Relaxed structures: Nb3Lu on amorphous ZrO2

The learned potential PET-MAD made the oxide and the electrode by melting and quenching. DFT then relaxed the atoms toward forces of 0.1 eV/Å.

A periodic stack of oxide and electrode (Lu15Nb43O84Zr42), relaxed in r2SCAN:
184
Lattice="10.5 0 0 0 10.5 0 0 0 25.6715" pbc="T T T"
Zr 6.755 8.668 0.103
Zr 8.062 2.044 0.215
O 0.221 5.6 0.27
Zr 4.042 0.177 0.353
Zr 3.692 3.637 0.536
O 7.361 0.057 0.661
O 7.166 3.963 0.79
O 5.872 6.815 0.815
Zr 9.854 7.107 1.047
O 1.808 2.963 1.094
O 9.689 3.045 1.179
O 5.022 9.175 1.34
O 2.195 10.412 1.289
O 4.556 1.785 1.612
O 10.172 0.52 1.67
O 2.451 7.66 1.761
O 3.896 5.116 1.943
O 8.058 8.367 1.926
O 8.68 5.821 2.217
Zr 4.334 7.412 2.22
O 7.632 1.89 2.389
Zr 8.338 10.293 2.474
Zr 0.715 2.313 2.623
Zr 7.97 3.948 2.781
O 10.465 7.888 2.934
Zr 1.733 9.152 2.954
Zr 5.623 1.558 3.441
O 5.917 3.66 3.418
O 6.574 10.286 3.586
O 2.464 3.257 3.715
O 9.83 3.405 3.725
O 3.597 8.9 3.682
O 1.294 0.785 3.898
Zr 8.841 6.946 3.939
Zr 4.108 4.648 3.955
O 5.021 6.507 4.015
O 9.144 10.407 4.393
O 8.111 5.101 4.579
O 4.046 0.966 4.741
O 6.762 1.786 5.233
O 1.461 8.959 5.162
O 7.759 7.987 5.308
O 10.196 6.4 5.432
Zr 2.642 2.343 5.548
O 2.699 5.304 5.464
Zr 0.156 0.466 5.645
Zr 7.416 10.351 5.627
O 4.466 3.425 5.694
Zr 9.797 4.246 5.674
Zr 3.509 9.691 5.707
O 0.505 2.554 5.891
Zr 5.802 7.265 5.939
Zr 1.711 6.99 6.027
O 3.747 7.643 6.223
O 5.631 9.387 6.179
O 2.141 0.514 6.696
Zr 6.448 3.196 6.661
O 5.884 5.362 6.829
O 8.415 3.797 6.978
O 9.851 9.627 6.993
Lu 9.131 7.625 7.236
Lu 3.759 4.825 7.415
O 2.646 2.989 7.577
Nb 8.406 0.258 8.259
Nb 5.983 9.536 8.344
Nb 3.727 7.913 8.417
Lu 0.958 9.829 8.514
Lu 3.564 1.32 8.718
Lu 6.386 6.201 8.92
Nb 1.298 6.91 8.936
Lu 1.168 3.671 9.023
Nb 8.38 3.774 9.121
Nb 6.475 1.921 9.335
Nb 9.6 5.926 10.03
Nb 8.361 8.433 10.108
Nb 9.465 1.384 10.275
Nb 3.248 6.09 10.439
Nb 5.076 3.935 10.505
Nb 2.943 9.293 10.653
Nb 1.502 1.326 11.129
Nb 5.546 8.333 11.052
Nb 7.287 0.02 11.306
Nb 0.231 9.362 11.606
Nb 10.19 3.7 11.694
Lu 4.624 1.074 12.009
Nb 7.517 2.791 11.998
Nb 2.773 3.784 12.088
Lu 7.55 5.913 12.211
Nb 4.523 6.274 12.787
Lu 0.789 6.359 12.832
Nb 8.554 8.762 12.934
Nb 3.044 8.56 13.055
Nb 5.582 3.849 13.38
Nb 2.028 0.556 13.495
Lu 9.591 1.197 13.578
Nb 1.154 3.342 14.024
Nb 6.095 8.746 14.083
Nb 6.668 1.265 14.394
Nb 8.49 4.169 14.642
Nb 3.971 2.354 14.898
Nb 0.595 8.945 14.918
Nb 3.12 4.944 14.963
Nb 8.867 7.012 15.113
Nb 6.173 6.046 15.307
Nb 3.689 7.56 15.271
Nb 3.674 10.344 15.395
Nb 8.258 9.89 15.614
Nb 0.761 6.06 15.978
Nb 0.797 0.797 16.183
Nb 5.888 3.45 16.542
Nb 0.086 3.442 16.567
Nb 8.228 2.05 16.902
Nb 6.428 8.362 16.982
Nb 5.727 0.602 17.066
Lu 2.914 2.423 17.734
Lu 8.234 5.336 17.678
Lu 2.555 8.928 17.668
Lu 9.659 8.52 17.817
Lu 4.139 5.725 17.866
O 4.996 3.717 18.626
O 2.601 4.383 18.665
O 2.29 7.013 18.701
O 7.607 8.267 18.899
O 8.212 1.862 19.083
O 9.724 6.636 19.089
Zr 0.754 5.223 19.175
Zr 10.23 2.15 19.281
Zr 7.439 10.362 19.281
O 5.668 1.067 19.443
O 3.812 9.146 19.4
O 9.615 10.126 19.377
Zr 6.667 3.158 19.679
O 3.008 2.076 19.918
O 7.569 5.081 20.018
O 4.549 5.955 20.141
O 10.177 3.857 20.436
Zr 3.984 0.379 20.49
Zr 3.515 3.989 20.455
Zr 8.276 7.03 20.505
Zr 3.235 7.474 20.458
O 2.017 5.41 20.949
Zr 0.244 9.96 21.061
O 1.536 8.307 21.184
O 6.43 7.541 21.314
O 5.371 3.904 21.376
O 9.268 8.566 21.542
O 7.024 10.309 21.509
O 9.847 1.208 21.616
O 2.147 0.28 21.786
O 7.562 2.598 21.851
O 4.094 9.095 21.919
Zr 5.572 5.966 22.158
O 4.621 1.312 22.258
O 8.998 6.218 22.334
Zr 8.951 4.161 22.382
O 3.058 3.516 22.481
O 3.612 6.707 22.577
Zr 5.992 9.051 22.774
Zr 8.287 0.841 22.852
O 0.351 4.339 23.144
Zr 2.033 5.37 23.093
Zr 2.298 8.747 23.063
Zr 2.646 1.654 23.214
Zr 5.584 2.877 23.233
O 6.947 4.772 23.181
O 0.339 9.617 23.256
Zr 9.55 7.922 23.54
O 1.099 7.148 23.594
O 5.996 7.182 23.83
O 7.857 9.241 23.82
O 6.866 1.726 24.203
O 1.118 1.878 24.447
O 8.914 3.474 24.35
O 2.595 10.19 24.476
O 5.309 9.719 24.575
O 9.293 0.869 24.695
O 4.029 1.971 24.743
O 5.053 4.356 24.715
O 2.405 4.508 24.876
Zr 6.76 5.502 25.214
O 8.332 6.979 25.168
Zr 0.355 3.75 25.25
Zr 0.559 0.067 25.405
O 10.316 8.679 25.527

A periodic stack of oxide and electrode (Lu15Nb43O84Zr42), relaxed in r2SCAN:
184
Lattice="10.5 0 0 0 10.5 0 0 0 25.619" pbc="T T T"
Zr 7.83 2.569 0.14
Zr 1.419 5.766 0.117
Zr 6.692 6.176 0.066
O 0.564 0.918 0.218
O 9.169 4.237 0.2
Zr 2.01 2.412 0.449
O 5.883 1.754 0.565
O 8.387 0.678 0.691
O 4.837 6.244 0.916
O 6.727 4.283 1.043
O 1.895 7.576 1.015
Zr 4.827 3.784 1.497
O 2.476 4.291 1.466
O 8.093 6.606 1.546
O 3.192 1.169 1.576
O 9.381 9.093 1.689
Zr 5.042 0.263 1.784
O 4.212 8.722 1.917
Zr 9.871 0.815 2.138
O 0.316 5.747 2.054
O 8.605 2.663 2.208
Zr 8.884 4.795 2.195
O 0.959 2.238 2.403
Zr 0.764 7.946 2.691
O 6.685 9.969 2.715
O 5.271 2.354 2.824
O 1.016 9.978 2.843
Zr 4.293 6.978 2.995
Zr 7.955 8.296 3.009
Zr 1.458 4.253 3.349
O 4.527 4.84 3.304
O 6.306 7.173 3.368
Zr 2.333 0.858 3.566
O 2.315 7.22 3.72
O 10.065 4.031 3.87
O 7.572 4.612 3.948
O 4.275 0.229 4.027
O 9.305 0.923 4.041
O 9.656 7.616 3.967
O 2.789 2.783 4.085
Zr 8.542 2.733 4.537
Zr 4.772 3.017 4.691
Zr 6.25 10.423 4.79
O 7.752 9.123 4.871
O 6.65 1.852 5.079
Zr 6.417 5.94 5.089
O 4.567 6.956 5.125
O 1.991 4.909 5.158
O 1.64 0.677 5.473
O 5.5 4.387 5.938
Zr 2.588 6.72 6.001
Zr 9.306 8.223 6.144
O 9.407 2.431 6.322
O 7.574 6.983 6.328
O 0.648 7.326 6.361
O 3.901 2.308 6.474
O 3.043 8.717 6.629
O 5.534 10.025 6.633
Zr 10.415 0.561 6.703
Zr 3.329 0.298 6.836
Lu 1.984 3.44 6.77
O 8.629 9.946 7.333
Lu 4.893 8.085 7.804
Nb 5.204 4.643 8.007
Nb 0.291 6.066 8.016
Lu 6.821 0.464 8.225
Nb 9.399 3.351 8.218
Lu 7.958 6.184 8.3
Nb 1.787 8.684 8.39
Nb 1.35 1.052 8.997
Nb 3.977 2.519 9.032
Nb 2.795 5.813 8.978
Nb 9.521 9.178 9.164
Nb 6.825 3.367 9.729
Nb 1.242 3.753 9.799
Nb 3.937 10.405 9.875
Nb 5.792 6.141 10.254
Nb 0.441 7.145 10.556
Nb 9.329 4.703 10.698
Lu 9.246 1.476 10.8
Nb 3.433 7.742 10.803
Nb 6.167 9.187 10.803
Nb 1.283 9.758 11.066
Nb 7.908 7.347 11.334
Nb 4.294 4.324 11.439
Nb 2.31 1.9 11.512
Lu 5.591 1.62 11.954
Nb 1.936 5.343 12.149
Nb 7.358 4.432 12.377
Nb 9.301 9.154 12.452
Nb 3.675 9.964 12.822
Nb 5.233 6.888 12.919
Nb 0.039 3.384 13.017
Nb 9.881 6.273 13.072
Nb 1.775 8.067 13.37
Nb 0.576 0.371 13.577
Nb 6.469 9.361 13.681
Nb 2.926 2.957 13.791
Lu 8.19 1.409 13.98
Nb 5.905 3.924 14.303
Nb 7.613 6.979 14.36
Nb 3.508 5.929 14.612
Nb 5.222 0.914 15.089
Nb 8.766 4.673 15.118
Nb 9.954 8.252 15.112
Nb 2.467 0.584 15.242
Nb 1.114 5.433 15.299
Nb 0.046 2.655 15.389
Nb 4.487 8.576 15.459
Nb 3.986 3.304 16.081
Nb 1.919 8.431 16.133
Lu 5.889 5.978 16.624
Lu 7.297 9.333 16.716
Lu 7.315 2.382 16.819
Lu 10.428 0.17 17.196
Lu 9.805 6.578 17.74
Lu 1.449 3.301 17.785
Lu 3.786 0.305 17.88
Lu 2.77 6.345 18.088
O 7.977 0.329 18.157
O 4.996 5.992 18.617
O 6.84 3.075 18.799
Zr 4.569 3.822 18.773
O 2.574 4.491 19.313
O 7.492 7.996 19.277
O 0.961 6.718 19.366
Zr 5.248 7.972 19.4
O 0.216 10.359 19.421
O 4.494 1.867 19.522
O 9.092 5.462 19.525
Zr 6.492 1.031 19.607
O 0.084 3.264 19.625
O 4.911 9.995 19.693
Zr 8.777 9.713 19.814
Zr 8.305 3.608 20.109
Zr 1.402 8.641 20.151
O 8.871 1.522 20.41
O 3.37 7.573 20.36
Zr 0.753 5.01 20.498
Zr 0.635 1.529 20.794
O 9.839 8.217 20.811
O 6.887 5.024 20.895
Zr 7.945 6.76 20.918
O 2.199 10.416 21.017
O 2.462 2.42 21.219
Zr 3.919 0.942 21.261
O 6.593 2.301 21.256
O 7.31 10.197 21.254
O 5.905 7.586 21.365
O 2.027 5.379 22.021
O 9.733 5.742 21.975
O 8.428 3.503 22.208
O 1.568 7.981 22.177
O 0.537 3.343 22.257
O 10.271 0.57 22.388
Zr 3.481 6.862 22.377
Zr 8.159 1.385 22.511
Zr 6.137 3.968 22.556
O 4.383 5.042 22.599
O 4.442 2.554 22.656
O 8.153 7.776 22.707
O 4.969 0.003 22.762
Zr 2.639 3.604 22.929
Zr 10.249 7.519 22.909
Zr 6.353 8.894 22.946
Zr 9.784 4.2 23.661
O 4.721 7.873 23.715
O 6.649 2.389 23.905
O 7.583 10.37 23.851
O 7.018 5.174 23.995
Zr 1 0.123 24.061
O 2.498 1.55 24.067
O 9.18 2.262 24.215
O 10.108 9.033 24.342
Zr 4.84 1.395 24.401
O 10.379 6.173 24.465
O 2.753 6.493 24.459
O 2.353 9.334 24.501
O 1.288 3.904 24.662
O 6.95 8.139 25.137
O 3.924 3.168 25.296
Zr 8.475 9.391 25.392
Zr 3.629 8.254 25.492
O 4.775 10.1 25.463

A periodic stack of oxide and electrode (Lu15Nb43O84Zr42), relaxed in r2SCAN:
184
Lattice="10.5 0 0 0 10.5 0 0 0 25.7203" pbc="T T T"
O 4.962 2.352 0.054
Zr 9.191 9.012 0.213
Zr 10.488 3.995 0.522
Zr 7.63 5.629 0.452
O 2.879 0.157 0.642
O 9.123 2.217 0.73
Zr 4.195 7.12 0.691
O 5.345 8.899 0.662
O 1.59 2.563 0.766
Zr 6.974 2.215 1.045
O 0.283 10.248 1.059
O 5.883 6.19 1.35
O 8.3 7.522 1.373
O 2.389 7.783 1.369
O 1.404 4.947 1.652
O 9.217 5.132 1.716
O 5.704 0.782 1.773
O 6.962 4.109 1.886
O 8.254 10.102 1.862
O 3.805 3.67 1.994
Zr 2.032 9.605 2.173
Zr 6.369 9.478 2.373
Zr 9.728 1.016 2.551
O 3.926 6.424 2.795
Zr 2.025 3.041 2.934
O 10.397 3.037 2.893
Zr 5.239 4.755 2.882
O 0.361 8.07 2.879
O 7.9 2.067 3.025
Zr 1.746 6.437 3.068
O 3.925 9.642 3.064
O 1.233 0.82 3.255
Zr 8.601 4.021 3.37
Zr 9.06 7.186 3.394
O 6.356 8.038 3.802
O 7.653 5.704 4.072
O 10.312 5.707 4.06
O 6.314 0.067 4.213
O 5.829 3.201 4.207
O 2.114 4.638 4.22
O 3.29 2.296 4.376
O 9.291 0.551 4.503
Zr 4.121 0.423 4.615
O 2.597 7.645 4.627
Zr 4.587 7.334 4.748
O 4.869 5.333 4.881
Zr 7.135 1.805 5.04
O 8.889 8.11 5.153
O 8.331 3.46 5.338
O 2.415 10.392 5.493
Zr 0.493 0.562 5.61
Zr 7.076 8.991 5.709
Zr 0.649 4.648 5.805
O 0.587 2.546 5.898
Zr 4.256 3.595 5.859
O 4.715 9.287 5.939
O 5.114 1.671 6.106
Zr 7.419 5.332 6.264
O 6.219 7.109 6.39
O 7.331 0.41 6.587
O 1.266 6.522 6.596
O 9.42 5.468 6.717
Lu 2.485 8.507 6.696
O 0.446 9.333 6.797
O 2.477 3.985 6.867
O 5.838 4.31 7.166
Zr 9.877 7.537 7.17
Lu 5.16 0.195 7.742
Lu 1.122 2.528 8.089
Nb 4.961 6.249 8.105
Nb 2.357 5.645 8.198
Nb 8.145 0.007 8.401
Nb 7.242 7.803 8.355
Nb 9.45 4.773 8.795
Nb 0.348 10.054 8.826
Nb 6.518 3.791 9.113
Nb 2.864 0.255 9.938
Nb 8.864 2.284 9.915
Nb 2.812 7.865 9.914
Nb 3.654 2.872 9.981
Nb 0.167 7.448 10.051
Nb 5.522 8.436 10.118
Nb 1.146 4.862 10.408
Nb 4.338 5.253 10.57
Nb 8.706 9.233 10.668
Lu 6.131 0.907 10.769
Lu 7.461 6.113 10.823
Nb 0.851 2.031 11.231
Nb 9.43 3.98 11.833
Nb 1.17 9.878 12.027
Nb 4.098 9.364 12.309
Nb 3.373 1.578 12.466
Nb 2.201 7.328 12.458
Lu 6.083 3.517 12.615
Nb 7.011 8.761 12.635
Nb 4.931 6.665 12.736
Lu 8.838 0.996 12.975
Lu 9.812 7.126 12.951
Lu 2.465 4.46 13.143
Nb 5.656 0.407 14.002
Nb 7.274 5.979 14.113
Nb 1.215 1.925 14.274
Nb 2.759 10.071 14.702
Nb 10.452 9.43 14.814
Lu 9.521 4.112 14.875
Nb 4.05 2.38 15.094
Nb 5.101 8.038 15.056
Nb 7.728 8.573 15.232
Nb 2.452 7.245 15.257
Nb 4.883 5.279 15.477
Nb 6.565 3.249 15.627
Nb 7.653 0.748 15.756
Nb 10.183 7.073 16.045
Nb 10.232 1.188 16.237
Nb 2.477 4.568 16.323
Lu 5.082 10.287 16.982
Lu 7.352 6.197 17.34
Nb 2.581 1.772 17.411
Nb 0.481 3.446 17.352
Lu 1.698 9.28 17.489
Nb 4.933 3.433 17.912
Lu 8.863 9.343 18.037
Nb 0.96 6.178 18.172
Zr 3.953 6.654 18.218
Lu 8.114 2.963 18.255
O 4.675 9.271 18.893
O 2.248 7.712 18.96
O 8.077 5.044 19.07
O 0.235 9.589 19.102
O 6.13 6.95 19.228
O 3.653 2.324 19.284
O 0.242 4.441 19.285
O 4.258 4.947 19.455
Zr 0.282 1.092 19.648
Zr 2.383 3.948 19.68
O 7.678 9.949 19.735
O 6.37 3.008 19.764
Zr 3.72 0.353 19.854
O 8.954 1.942 20.002
Zr 6.219 5.069 20.181
Zr 6.152 8.761 20.309
Zr 9.493 5.51 20.552
Zr 0.941 8.235 20.62
O 5.486 0.33 20.892
Zr 7.223 1.377 20.927
O 1.398 2.204 20.953
O 2.585 9.656 21.028
O 10.493 9.839 21.543
O 2.632 4.489 21.732
O 7.689 5.223 21.661
O 9.927 7.236 21.833
O 4.883 8.289 21.817
O 5.229 5.616 22.019
O 7.425 8.316 22.002
O 10.383 4.636 22.193
O 8.182 0.441 22.488
O 2.032 7.244 22.547
O 7.245 2.698 22.581
Zr 1.344 3.209 22.711
Zr 9.179 9.145 22.808
Zr 3.206 8.989 22.892
Zr 3.562 5.657 23.202
Zr 6.54 4.484 23.287
Zr 0.244 6.219 23.527
Zr 6.14 8.147 23.564
O 4.609 3.993 23.798
O 4.895 9.925 23.829
O 1.914 10.008 23.946
Zr 8.428 1.753 24.059
O 2.534 2.172 24.077
O 10.428 2.546 24.173
O 1.68 4.813 24.184
O 4.153 7.496 24.198
O 6.766 6.288 24.379
O 10.181 7.985 24.425
O 9.712 0.077 24.49
O 7.713 8.915 24.582
O 9.6 5.362 24.973
Zr 1.122 0.879 25.079
O 7.419 3.723 25.069
O 6.998 0.943 25.17
Zr 3.378 3.494 25.532
O 3.647 5.478 25.505
Zr 4.798 0.332 25.605
